Relaxed point defects in Lu2TiO5 (Cmcm)

Each is one defect in a periodic cell, named by the atoms that it adds and removes. Nearby atoms may have rearranged, and its site needn't be the most stable one. Unless it was free, the lattice is the bulk crystal's, which may come from another functional.

Ti in place of one O atom (Lu20O49Ti11, charge -2), loosely relaxed in r2SCAN:
80
Lattice="0 0 -10.3109 0 10.754 0 10.0013 5.377 0" pbc="T T T"
Lu 9.999 6.785 -9.659
Lu 2.02 6.897 -9.624
Lu 6.015 6.898 -9.589
Lu 3.983 12.278 -9.585
Lu 7.978 12.275 -9.622
O 1.953 2.189 -9.403
O 4.005 7.589 -9.413
O 8.04 7.566 -9.403
O 10 12.891 -9.391
O 5.992 12.965 -9.421
O 5.961 4.823 -9.051
O 1.62 4.868 -9.058
O 8.394 10.243 -9.062
O 9.997 15.491 -9.063
O 4.034 10.2 -9.049
O 4.11 2.849 -7.734
Ti 1.665 3.312 -7.732
Ti 5.94 3.468 -7.734
O 5.891 8.232 -7.735
O 1.984 8.254 -7.735
Ti 8.34 8.688 -7.737
Ti 0.012 8.809 -7.733
Ti 4.077 8.849 -7.734
Ti 10 10.508 -7.734
O 7.996 13.626 -7.733
O 5.973 4.824 -6.42
O 1.614 4.867 -6.408
O 0.011 10.113 -6.403
O 4.043 10.198 -6.417
O 8.385 10.247 -6.411
O 1.958 2.189 -6.065
O 4.004 7.587 -6.057
O 8.046 7.566 -6.068
O 10 12.892 -6.076
O 5.991 12.967 -6.047
Lu 6.016 6.9 -5.883
Lu 3.985 12.275 -5.88
Lu 10 6.785 -5.811
Lu 2.018 6.896 -5.844
Lu 7.976 12.277 -5.848
Lu 1.965 3.834 -4.466
Lu 8.034 9.214 -4.468
Lu 5.977 3.846 -4.445
Lu 4.022 9.221 -4.444
Lu 10 14.525 -4.42
O 3.97 3.15 -4.263
O 6.028 8.53 -4.265
O 2.017 8.5 -4.221
O 10 8.463 -4.192
O 7.982 13.883 -4.223
O 0.007 0.45 -3.878
O 2.095 5.883 -3.892
O 6.024 5.915 -3.9
O 3.974 11.287 -3.897
O 7.912 11.263 -3.894
Ti 0.02 1.836 -2.578
O 2.003 2.441 -2.578
Ti 2.072 7.227 -2.579
Ti 6.051 7.249 -2.579
O 4.037 7.846 -2.579
O 7.988 7.825 -2.58
Ti 3.971 12.623 -2.579
Ti 7.955 12.606 -2.579
O 9.992 13.143 -2.579
O 5.958 13.23 -2.578
O 0.003 0.447 -1.282
O 2.096 5.883 -1.263
O 6.028 5.913 -1.263
O 3.975 11.288 -1.258
O 7.91 11.262 -1.264
O 10 8.464 -0.967
O 3.969 3.152 -0.893
O 2.016 8.502 -0.938
O 6.026 8.53 -0.894
O 7.983 13.88 -0.933
Lu 1.964 3.835 -0.688
Lu 5.977 3.844 -0.714
Lu 4.021 9.222 -0.713
Lu 8.033 9.213 -0.694
Lu 9.999 14.524 -0.735

Ti in place of one O atom (Lu20O49Ti11, charge +3, atomic moments summing to 1 μB), loosely relaxed in r2SCAN:
80
Lattice="0 0 -10.3109 0 10.754 0 10.0013 5.377 0" pbc="T T T"
Lu 9.991 6.778 -9.669
Lu 2.054 6.899 -9.641
Lu 6.012 6.899 -9.607
Lu 3.97 12.273 -9.607
Lu 7.927 12.288 -9.635
O 4.027 7.595 -9.35
O 1.924 2.233 -9.295
O 8.056 7.614 -9.292
O 5.95 12.978 -9.349
O 6.007 4.834 -9.057
O 3.962 10.206 -9.056
O 9.994 12.642 -9.142
O 9.997 15.43 -9.097
O 1.606 4.842 -9.003
O 8.366 10.223 -9.003
O 3.968 2.984 -7.734
Ti 2.135 3.434 -7.734
Ti 6.096 3.531 -7.734
O 2.008 8.337 -7.734
O 6.001 8.367 -7.734
Ti 0.016 8.804 -7.734
Ti 7.847 8.816 -7.734
Ti 3.903 8.904 -7.734
Ti 9.986 10.715 -7.734
O 7.967 13.716 -7.734
O 1.607 4.842 -6.465
O 8.366 10.223 -6.465
O 6.008 4.834 -6.412
O 3.961 10.207 -6.413
O 9.997 15.429 -6.37
O 9.994 12.638 -6.332
O 1.924 2.232 -6.173
O 8.057 7.614 -6.177
O 4.027 7.595 -6.119
O 5.95 12.977 -6.12
Lu 6.012 6.899 -5.861
Lu 3.97 12.273 -5.861
Lu 9.992 6.777 -5.8
Lu 2.055 6.899 -5.827
Lu 7.927 12.288 -5.834
Lu 1.958 3.817 -4.442
Lu 5.971 3.845 -4.443
Lu 4.017 9.216 -4.448
Lu 8.029 9.206 -4.439
Lu 9.995 14.55 -4.368
O 6.027 8.513 -4.256
O 7.986 13.849 -4.256
O 3.957 3.127 -4.249
O 9.989 8.411 -4.229
O 1.995 8.453 -4.227
O 0.018 0.461 -3.872
O 2.12 5.866 -3.898
O 6.065 5.918 -3.893
O 4.006 11.287 -3.894
O 7.945 11.257 -3.898
Ti 0.072 1.847 -2.578
O 1.943 2.455 -2.578
Ti 2.171 7.185 -2.579
Ti 6.107 7.226 -2.579
O 4.011 7.798 -2.579
O 8.002 7.837 -2.578
Ti 4.079 12.6 -2.579
Ti 8.032 12.571 -2.579
O 9.935 13.119 -2.578
O 5.959 13.195 -2.579
O 0.02 0.462 -1.285
O 2.12 5.866 -1.259
O 6.066 5.918 -1.264
O 4.004 11.288 -1.264
O 7.944 11.257 -1.26
O 3.957 3.127 -0.908
O 9.989 8.412 -0.929
O 1.996 8.454 -0.931
O 6.027 8.513 -0.902
O 7.986 13.849 -0.903
Lu 9.995 14.549 -0.788
Lu 1.958 3.817 -0.715
Lu 5.971 3.846 -0.715
Lu 4.017 9.217 -0.71
Lu 8.029 9.207 -0.718

Ti in place of one O atom (Lu20O49Ti11, charge +1, atomic moments summing to 0.9 μB), loosely relaxed in r2SCAN:
80
Lattice="0 0 -10.3109 0 10.754 0 10.0013 5.377 0" pbc="T T T"
Lu 9.983 6.805 -9.657
Lu 2.03 6.914 -9.635
Lu 5.993 6.886 -9.604
Lu 3.991 12.267 -9.602
Lu 7.97 12.278 -9.631
O 1.952 2.222 -9.387
O 4.013 7.599 -9.397
O 8.024 7.598 -9.398
O 5.985 12.962 -9.387
O 0 7.491 -9.325
O 5.943 4.816 -9.053
O 1.573 4.87 -9.057
O 9.954 15.506 -9.067
O 3.984 10.197 -9.05
O 8.413 10.22 -9.04
O 4.043 2.899 -7.734
Ti 1.918 3.323 -7.734
Ti 5.912 3.495 -7.734
O 5.975 8.243 -7.734
O 2.036 8.278 -7.735
Ti 7.962 8.71 -7.734
Ti 3.937 8.864 -7.734
Ti 9.992 10.493 -7.734
O 8 13.676 -7.735
Ti 9.895 14.213 -7.735
O 5.942 4.815 -6.415
O 1.571 4.87 -6.411
O 3.983 10.197 -6.418
O 8.413 10.22 -6.429
O 9.954 15.507 -6.403
O 1.952 2.222 -6.081
O 0 7.491 -6.144
O 4.013 7.599 -6.072
O 8.024 7.598 -6.071
O 5.985 12.962 -6.082
Lu 5.994 6.886 -5.864
Lu 3.991 12.267 -5.866
Lu 9.984 6.806 -5.812
Lu 2.03 6.914 -5.834
Lu 7.969 12.278 -5.839
Lu 1.966 3.841 -4.439
Lu 5.98 3.837 -4.44
Lu 0 9.157 -4.426
Lu 4.018 9.22 -4.446
Lu 8.033 9.206 -4.431
O 3.967 3.137 -4.251
O 10 8.436 -4.191
O 2.007 8.488 -4.201
O 6.022 8.517 -4.242
O 7.987 13.862 -4.223
O 0.042 0.465 -3.881
O 2.135 5.89 -3.891
O 6.058 5.907 -3.888
O 4.025 11.291 -3.889
O 7.949 11.265 -3.893
Ti 0.105 1.829 -2.578
O 1.982 2.428 -2.579
Ti 2.174 7.212 -2.579
Ti 6.108 7.223 -2.579
O 4.026 7.804 -2.579
O 7.992 7.81 -2.579
Ti 4.074 12.609 -2.579
Ti 8.06 12.591 -2.579
O 9.95 13.127 -2.579
O 5.949 13.203 -2.579
O 0.044 0.465 -1.276
O 2.133 5.89 -1.268
O 6.059 5.907 -1.269
O 4.023 11.291 -1.268
O 7.949 11.265 -1.265
O 10 8.436 -0.966
O 2.008 8.487 -0.957
O 3.967 3.137 -0.906
O 6.022 8.517 -0.916
O 7.986 13.862 -0.934
Lu 1.966 3.841 -0.718
Lu 5.98 3.837 -0.718
Lu 0 9.156 -0.732
Lu 4.018 9.22 -0.712
Lu 8.033 9.206 -0.726

Ti in place of one O atom (Lu20O49Ti11, charge +5, atomic moments summing to 0.5 μB), relaxed in r2SCAN:
80
Lattice="0 0 -10.3109 0 10.754 0 10.0013 5.377 0" pbc="T T T"
Lu 2.015 6.89 -9.572
Lu 6.048 6.897 -9.598
Lu 3.957 12.268 -9.601
Lu 7.99 12.27 -9.568
O 1.927 2.262 -9.477
O 8.089 7.641 -9.479
Lu 0.004 1.388 -9.374
O 0.005 7.613 -9.439
O 4.029 7.605 -9.403
O 5.976 12.983 -9.403
O 1.991 4.825 -9.063
O 7.982 10.205 -9.065
O 5.985 4.82 -9.035
O 3.955 10.194 -9.035
O 9.988 15.494 -9.009
O 0.022 2.902 -7.702
O 3.946 2.902 -7.745
Ti 1.975 3.527 -7.737
Ti 5.916 3.481 -7.739
O 2.002 8.206 -7.719
O 6.089 8.267 -7.747
Ti 3.937 8.853 -7.737
Ti 7.951 8.902 -7.739
O 8.038 13.576 -7.718
Ti 9.952 14.132 -7.718
O 2.062 4.802 -6.392
O 5.986 4.795 -6.433
O 3.959 10.17 -6.43
O 7.918 10.182 -6.391
O 9.987 15.487 -6.412
O 4.014 7.583 -6.079
O 5.994 12.962 -6.083
Lu 0.007 1.385 -5.976
O 1.957 2.214 -6.02
O 0.008 7.578 -6.046
O 8.062 7.592 -6.025
Lu 2.006 6.858 -5.869
Lu 6.023 6.87 -5.903
Lu 3.986 12.241 -5.895
Lu 8.004 12.238 -5.874
Lu 2.026 3.758 -4.476
Lu 5.972 3.825 -4.486
Lu 7.989 9.135 -4.48
Lu 4.041 9.2 -4.483
Lu 0.006 9.165 -4.447
O 3.984 3.146 -4.191
O 2.024 8.428 -4.155
O 6.03 8.523 -4.195
O 7.989 13.804 -4.158
O 0.009 0.574 -3.924
O 6.066 5.893 -3.916
O 3.96 11.27 -3.913
O 1.509 5.808 -3.79
O 8.512 11.185 -3.791
Ti 0.008 1.776 -2.569
O 1.917 2.362 -2.631
Ti 6.143 7.166 -2.593
O 4.03 7.686 -2.572
O 8.098 7.739 -2.633
Ti 3.881 12.545 -2.592
O 5.984 13.062 -2.571
Ti 0.006 5.672 -2.543
Ti 2.214 7.395 -2.523
O 0.007 7.69 -2.519
Ti 7.802 12.773 -2.522
O 0.006 3.878 -1.742
O 1.703 5.95 -1.307
O 6.071 5.907 -1.263
O 3.956 11.284 -1.262
O 8.311 11.329 -1.307
O 0.009 0.684 -1.133
O 3.954 3.154 -1.012
O 2.044 8.549 -1.011
O 6.058 8.529 -1.009
O 7.969 13.928 -1.012
Lu 1.992 3.827 -0.716
Lu 5.929 3.853 -0.678
Lu 0.007 9.228 -0.686
Lu 4.082 9.228 -0.676
Lu 8.019 9.207 -0.714

Ti in place of one O atom (Lu20O49Ti11, charge -1, atomic moments summing to 0.9 μB), loosely relaxed in r2SCAN:
80
Lattice="0 0 -10.3109 0 10.754 0 10.0013 5.377 0" pbc="T T T"
Lu -0.001 1.384 -9.671
Lu 2.036 6.898 -9.621
Lu 6.017 6.905 -9.593
Lu 3.98 12.287 -9.593
Lu 7.963 12.277 -9.62
O 1.939 2.209 -9.375
O 0.001 7.455 -9.352
O 4.018 7.594 -9.392
O 8.057 7.582 -9.374
O 5.979 12.972 -9.401
O 5.976 4.83 -9.051
O 1.595 4.858 -9.059
O 8.398 10.236 -9.055
O 9.996 15.465 -9.065
O 4.027 10.208 -9.049
O 4.067 2.898 -7.735
Ti 1.768 3.346 -7.735
Ti 5.941 3.486 -7.735
O 1.991 8.264 -7.735
O 5.93 8.28 -7.734
Ti 8.229 8.716 -7.734
Ti 0.01 8.79 -7.734
Ti 4.075 8.868 -7.734
Ti 9.999 10.535 -7.734
O 7.993 13.634 -7.733
O 5.976 4.83 -6.418
O 1.601 4.86 -6.413
O 0.006 10.088 -6.403
O 4.028 10.207 -6.419
O 8.407 10.234 -6.409
O 1.939 2.209 -6.095
O 0 7.455 -6.116
O 4.018 7.595 -6.076
O 8.056 7.583 -6.092
O 5.979 12.971 -6.07
Lu 6.017 6.905 -5.874
Lu 3.979 12.286 -5.877
Lu 9.999 6.762 -5.798
Lu 2.036 6.899 -5.847
Lu 7.963 12.277 -5.85
Lu 1.964 3.834 -4.446
Lu 5.982 3.849 -4.443
Lu 4.016 9.228 -4.443
Lu 8.033 9.212 -4.444
Lu 10 14.516 -4.417
O 3.974 3.155 -4.273
O 6.023 8.529 -4.267
O 9.999 8.445 -4.206
O 2.016 8.487 -4.224
O 7.984 13.866 -4.23
O 9.999 5.799 -3.885
O 2.1 5.883 -3.888
O 6.027 5.92 -3.893
O 3.975 11.295 -3.898
O 7.904 11.26 -3.889
Ti 0.023 1.828 -2.579
O 2.02 2.456 -2.58
Ti 2.08 7.222 -2.578
Ti 6.055 7.253 -2.578
O 4.03 7.845 -2.578
O 7.968 7.832 -2.578
Ti 3.973 12.632 -2.579
Ti 7.954 12.601 -2.58
O 9.993 13.125 -2.579
O 5.963 13.226 -2.579
O 0.021 0.42 -1.273
O 2.103 5.881 -1.271
O 6.031 5.921 -1.264
O 3.978 11.295 -1.261
O 7.915 11.259 -1.27
O 9.997 8.445 -0.952
O 3.973 3.155 -0.886
O 2.016 8.485 -0.933
O 6.022 8.53 -0.889
O 7.984 13.868 -0.93
Lu 1.963 3.833 -0.714
Lu 5.982 3.849 -0.715
Lu -0.001 9.138 -0.74
Lu 4.016 9.229 -0.713
Lu 8.033 9.213 -0.711

Ti in place of one Lu atom (Lu19O50Ti11, charge +1), loosely relaxed in r2SCAN:
80
Lattice="0 0 -10.3109 0 10.754 0 10.0013 5.377 0" pbc="T T T"
Ti 0.002 1.47 -9.744
Lu 1.997 6.913 -9.593
Lu 6.075 6.903 -9.597
Lu 3.923 12.269 -9.602
Lu 7.997 12.283 -9.587
O 8.221 7.464 -9.467
O 1.798 2.097 -9.436
O 4.028 7.577 -9.357
O -0.001 7.731 -9.361
O 5.971 12.95 -9.36
O 1.945 4.803 -9.061
O 5.935 4.823 -9.06
O 3.961 10.199 -9.061
O 8.035 10.177 -9.062
O 9.961 15.842 -9.038
O 3.933 2.921 -7.779
Ti 5.833 3.516 -7.752
O 6.166 8.252 -7.786
O 0 2.927 -7.723
Ti 1.856 3.523 -7.712
O 2.015 8.354 -7.744
Ti 3.859 8.884 -7.749
Ti 8.011 8.893 -7.708
O 8.009 13.755 -7.746
Ti 9.847 14.306 -7.707
O 1.888 4.847 -6.428
O 5.903 4.83 -6.432
O 3.965 10.206 -6.428
O 8.005 10.22 -6.424
O 9.936 15.6 -6.396
O 9.996 13.026 -6.154
O 1.99 2.257 -6.077
O 4.018 7.614 -6.128
O 5.981 12.992 -6.126
O 8.036 7.625 -6.037
Lu 0.009 1.522 -5.867
Lu 2.004 6.929 -5.875
Lu 6.024 6.916 -5.893
Lu 3.98 12.275 -5.876
Lu 7.986 12.3 -5.875
Lu 4.016 9.222 -4.452
Lu 2.024 3.858 -4.44
Lu 5.998 3.852 -4.449
Lu 0.006 9.225 -4.425
Lu 7.992 9.23 -4.434
O 0.009 3.145 -4.189
O 4.006 3.133 -4.219
O 2.006 8.511 -4.229
O 6.002 8.514 -4.221
O 8.001 13.892 -4.232
O 2.047 5.932 -3.901
O 6.065 5.921 -3.907
O 4.031 11.293 -3.9
O 8.047 11.313 -3.899
O 0.049 0.531 -3.814
Ti 0.078 1.933 -2.607
O 1.974 2.454 -2.586
Ti 2.092 7.243 -2.572
Ti 6.086 7.219 -2.581
O 3.998 7.802 -2.571
O 8.008 7.83 -2.584
Ti 4.091 12.598 -2.577
Ti 8.089 12.624 -2.57
O 5.989 13.183 -2.572
O 9.989 13.238 -2.562
O 1.995 5.916 -1.262
O 6.045 5.897 -1.277
O 4.036 11.276 -1.27
O 8.075 11.297 -1.259
O 0.024 0.622 -1.126
O 0.004 3.098 -0.905
O 3.975 3.112 -0.912
O 2.005 8.52 -0.921
O 6.032 8.492 -0.906
O 8.003 13.896 -0.913
Lu 1.988 3.836 -0.713
Lu 5.985 3.823 -0.712
Lu 4.03 9.2 -0.708
Lu 8.021 9.215 -0.717
Lu 0.005 9.26 -0.692

Lu in place of one Ti atom (Lu41O100Ti19, charge -1), relaxed in r2SCAN:
160
Lattice="6.0008 -5.377 10.3109 6.0008 -5.377 -10.3109 14.0019 5.377 0" pbc="T T T"
Lu 10.007 -3.852 -9.587
O 12.009 -3.152 -9.371
O 20.007 -0.529 -9.042
O 10.008 -2.439 -7.733
O 14.005 -2.439 -7.733
O 18.005 -2.413 -7.733
Ti 12.015 -1.873 -7.733
Ti 16.013 -1.86 -7.733
Ti 19.993 -1.86 -7.733
O 10.007 -5.927 -6.426
O 12.011 -0.548 -6.426
O 16.004 -0.531 -6.422
O 20.007 -0.53 -6.424
O 12.009 -3.152 -6.095
O 4.004 -3.144 -6.095
O 8.006 -3.148 -6.097
O 15.998 -3.119 -6.088
O 20.008 -3.117 -6.085
Lu 10.006 -3.851 -5.879
Lu 14.012 -3.862 -5.881
Lu 6.004 -3.839 -5.876
Lu 16.007 1.536 -5.87
Lu 18.003 -3.81 -5.831
Lu 12.008 -1.533 -4.45
Lu 9.995 -6.911 -4.442
Lu 8.007 -1.54 -4.441
Lu 16.001 -1.522 -4.439
Lu 20.009 -1.519 -4.441
O 11.991 -7.608 -4.203
O 6.002 -2.231 -4.228
O 10.006 -2.241 -4.235
O 14.006 -2.236 -4.229
O 18.008 -2.193 -4.186
O 22.003 -2.235 -4.218
O 6.007 -4.826 -3.901
O 9.992 -4.838 -3.912
O 14.008 -4.834 -3.91
O 12.018 0.546 -3.916
O 15.989 0.549 -3.893
O 18.013 -4.802 -3.825
O 9.998 -8.315 -2.571
Ti 6.003 -3.508 -2.583
Ti 10.008 -3.515 -2.593
Ti 14.009 -3.512 -2.591
Ti 18.004 -3.492 -2.557
Ti 21.998 -3.508 -2.579
O 12.001 -2.97 -2.611
O 3.997 -2.938 -2.584
O 7.99 -2.943 -2.593
O 16.008 -2.931 -2.58
O 20.017 -2.921 -2.57
Ti 12.003 1.886 -2.598
Ti 15.997 1.869 -2.577
O 14.016 2.456 -2.585
O 9.964 -4.856 -1.3
O 14.043 -4.857 -1.298
O 5.992 -4.838 -1.277
O 21.99 -4.828 -1.263
O 16.002 0.544 -1.267
O 12.008 0.575 -1.33
O 18.017 -4.831 -1.24
O 3.992 0.539 -1.243
O 8.007 0.543 -1.245
O 5.99 -2.231 -0.953
O 9.989 -2.235 -0.982
O 14.009 -2.235 -0.974
O 12.007 3.185 -0.969
O 12.003 -7.608 -0.927
O 16.007 -7.618 -0.92
O 18.014 -2.22 -0.917
O 22.008 -2.235 -0.928
O 16.002 3.142 -0.937
Lu 11.999 -1.513 -0.757
Lu 10.002 -6.914 -0.715
Lu 14.008 -6.917 -0.714
Lu 18.009 -6.91 -0.705
Lu 3.994 -1.534 -0.713
Lu 7.994 -1.535 -0.718
Lu 16.007 -1.534 -0.711
Lu 20.011 -1.528 -0.71
Lu 14.008 3.858 -0.714
Lu 12.005 -9.216 0.72
Lu 5.981 -3.851 0.702
Lu 9.977 -3.861 0.672
Lu 14.018 -3.862 0.674
Lu 18.017 -3.848 0.718
Lu 22.008 -3.841 0.715
Lu 8.011 1.515 0.725
Lu 15.99 1.519 0.715
Lu 12.002 1.567 0.675
O 11.997 -3.223 0.765
O 10.005 -8.521 0.94
O 14.007 -8.525 0.942
O 3.985 -3.145 0.926
O 7.965 -3.148 0.879
O 16.029 -3.145 0.891
O 20.014 -3.135 0.938
O 9.997 2.258 0.933
O 14.007 2.261 0.93
O 11.999 -0.444 1.092
O 9.99 -5.923 1.259
O 14.015 -5.925 1.26
O 18.012 -5.925 1.271
O 22.004 -5.908 1.267
O 4.006 -0.55 1.271
O 8.003 -0.562 1.273
O 15.984 -0.552 1.271
O 20 -0.539 1.267
O 12.004 -7.804 2.578
Ti 9.998 -7.235 2.578
Ti 14.01 -7.238 2.578
O 9.854 -2.581 2.578
O 14.137 -2.573 2.578
O 5.983 -2.479 2.578
O 18.014 -2.452 2.578
O 22.007 -2.433 2.578
Ti 3.992 -1.88 2.578
Ti 7.994 -1.911 2.578
Lu 11.996 -1.896 2.578
Ti 15.995 -1.902 2.578
Ti 19.999 -1.864 2.578
O 16.002 2.931 2.578
O 9.99 -5.923 3.897
O 14.015 -5.926 3.896
O 8.003 -0.562 3.883
O 15.984 -0.552 3.885
O 20.001 -0.539 3.889
O 11.989 -0.445 4.063
O 3.985 -3.145 4.23
O 20.014 -3.135 4.218
O 7.966 -3.147 4.277
O 16.029 -3.145 4.265
Lu 18.017 -3.849 4.437
O 11.997 -3.223 4.391
Lu 15.991 1.519 4.44
Lu 5.982 -3.851 4.454
Lu 9.977 -3.861 4.484
Lu 14.018 -3.862 4.482
Lu 10.002 -6.914 5.871
Lu 7.995 -1.536 5.874
Lu 11.999 -1.513 5.912
Lu 16.006 -1.534 5.867
Lu 20.011 -1.528 5.866
O 9.989 -2.236 6.138
O 14.009 -2.235 6.129
O 18.014 -2.22 6.073
O 22.008 -2.235 6.084
O 5.992 -4.838 6.432
O 16.001 0.544 6.422
O 9.965 -4.857 6.456
O 14.043 -4.857 6.454
Ti 6.004 -3.508 7.739
Ti 10.008 -3.516 7.749
Ti 14.008 -3.512 7.747
O 7.99 -2.943 7.749
O 16.007 -2.93 7.735
O 12.001 -2.97 7.767
O 6.008 -4.825 9.056
O 14.006 -2.236 9.385
Lu 16.001 -1.522 9.595

N in place of one O atom (Lu20NO49Ti10, charge -1), loosely relaxed in r2SCAN:
80
Lattice="0 0 -10.3109 0 10.754 0 10.0013 5.377 0" pbc="T T T"
Lu 1.984 6.911 -9.599
Lu 5.979 6.911 -9.596
Lu 9.989 6.908 -9.602
Lu 4.006 12.295 -9.587
Lu 8.003 12.28 -9.601
O 2.002 2.231 -9.364
O 3.976 7.619 -9.41
O 7.976 7.604 -9.388
O 6.018 12.993 -9.417
O 9.995 13.004 -9.402
O 5.972 4.838 -9.05
O 1.954 4.855 -9.064
O 7.975 10.223 -9.061
O 4.002 10.216 -9.049
O 9.982 15.591 -9.044
O 4.121 2.883 -7.734
Ti 1.788 3.513 -7.737
Ti 5.935 3.496 -7.734
O 1.975 8.283 -7.733
O 5.9 8.263 -7.735
N 9.97 8.375 -7.734
Ti 4.034 8.877 -7.734
Ti 8.11 8.888 -7.734
O 8.03 13.655 -7.734
Ti 9.976 14.257 -7.733
O 5.965 4.837 -6.419
O 1.949 4.852 -6.407
O 4.003 10.218 -6.42
O 7.976 10.224 -6.407
O 9.972 15.591 -6.418
O 2.004 2.234 -6.106
O 3.975 7.619 -6.058
O 7.975 7.605 -6.078
O 6.019 12.993 -6.052
O 9.998 13.005 -6.062
Lu 1.986 6.906 -5.872
Lu 5.976 6.908 -5.873
Lu 9.988 6.91 -5.864
Lu 4.009 12.295 -5.88
Lu 8.006 12.281 -5.867
Lu 2.003 3.853 -4.465
Lu 7.994 9.225 -4.458
Lu 6 3.848 -4.449
Lu 3.995 9.228 -4.448
Lu 9.998 14.604 -4.442
O 3.996 3.147 -4.219
O 1.992 8.528 -4.207
O 5.991 8.523 -4.209
O 9.998 8.524 -4.214
O 7.998 13.904 -4.2
O 0.051 0.542 -3.888
O 2.044 5.917 -3.888
O 6.04 5.918 -3.891
O 4.032 11.3 -3.895
O 8.043 11.294 -3.889
Ti 0.112 1.87 -2.578
O 1.977 2.437 -2.579
Ti 2.102 7.242 -2.578
Ti 6.108 7.242 -2.577
O 3.974 7.82 -2.58
O 7.975 7.817 -2.579
Ti 4.099 12.621 -2.58
Ti 8.11 12.621 -2.579
O 5.972 13.194 -2.579
O 9.986 13.187 -2.577
O 0.038 0.542 -1.269
O 2.04 5.916 -1.268
O 6.033 5.917 -1.263
O 4.032 11.3 -1.263
O 8.043 11.293 -1.27
O 1.992 8.532 -0.952
O 8 13.904 -0.957
O 3.997 3.147 -0.939
O 5.991 8.525 -0.946
O 9.996 8.523 -0.94
Lu 2.001 3.849 -0.692
Lu 6.003 3.847 -0.708
Lu 3.995 9.226 -0.711
Lu 7.992 9.224 -0.7
Lu 9.999 14.606 -0.709

N in place of one O atom (Lu20NO49Ti10, charge +1), loosely relaxed in r2SCAN:
80
Lattice="0 0 -10.3109 0 10.754 0 10.0013 5.377 0" pbc="T T T"
Lu 1.986 6.894 -9.604
Lu 5.972 6.918 -9.578
Lu 4.028 12.287 -9.583
Lu 8.012 12.271 -9.605
O 3.975 7.621 -9.359
O 6.024 13 -9.36
O 10 13.022 -9.407
Lu 0.003 1.599 -9.34
O 2.031 2.223 -9.322
O 7.975 7.6 -9.311
O 9.993 15.617 -9.197
O 1.964 4.828 -9.025
O 5.988 4.845 -9.043
O 3.991 10.219 -9.044
O 8.019 10.207 -9.024
O 8.022 13.741 -7.751
Ti 9.977 14.309 -7.777
O 4.011 2.958 -7.714
Ti 2.085 3.522 -7.694
Ti 6.035 3.537 -7.727
O 5.992 8.34 -7.712
O 1.98 8.359 -7.75
Ti 3.916 8.912 -7.727
Ti 7.879 8.9 -7.694
O 0.016 2.896 -7.626
O 9.995 15.647 -6.471
O 2.076 4.853 -6.408
O 6.039 4.853 -6.411
O 3.942 10.227 -6.408
O 7.913 10.235 -6.409
O 3.979 7.633 -6.102
O 7.987 7.623 -6.056
O -0.001 7.652 -6.145
O 6.019 13.014 -6.099
O 2.02 2.246 -6.045
Lu 1.994 6.917 -5.878
Lu 5.979 6.923 -5.851
Lu 8.005 12.298 -5.876
Lu 0.004 1.561 -5.803
Lu 4.021 12.293 -5.849
Lu 0.003 9.185 -4.474
Lu 2.064 3.863 -4.434
Lu 6.033 3.867 -4.436
Lu 3.975 9.237 -4.436
Lu 7.94 9.243 -4.441
O 4.044 3.146 -4.203
O 1.994 8.499 -4.205
O 5.962 8.523 -4.208
O 10 8.584 -4.25
O 8.013 13.879 -4.205
O 2.028 5.924 -3.907
O 5.993 5.936 -3.873
O 4.031 11.306 -3.873
O 7.994 11.301 -3.908
N 0.003 0.512 -3.688
Ti 0.008 2.102 -2.661
O 1.958 2.569 -2.575
Ti 2.004 7.199 -2.572
Ti 5.946 7.257 -2.562
O 0.002 7.736 -2.594
O 4.012 7.79 -2.558
O 8.025 7.942 -2.575
Ti 4.104 12.63 -2.564
Ti 8.056 12.576 -2.572
O 5.993 13.171 -2.559
O 9.999 5.542 -2.241
O 1.961 5.875 -1.262
O 8.068 11.25 -1.262
O 3.996 11.306 -1.251
O 6.028 5.934 -1.249
O 1.997 8.492 -0.955
O 8.007 13.868 -0.956
O 4.007 3.15 -0.912
O 5.996 8.529 -0.905
O 9.999 8.258 -0.805
Lu 0.002 9.203 -0.802
Lu 1.994 3.795 -0.672
Lu 6.016 3.855 -0.703
Lu 3.989 9.23 -0.702
Lu 8.009 9.173 -0.666
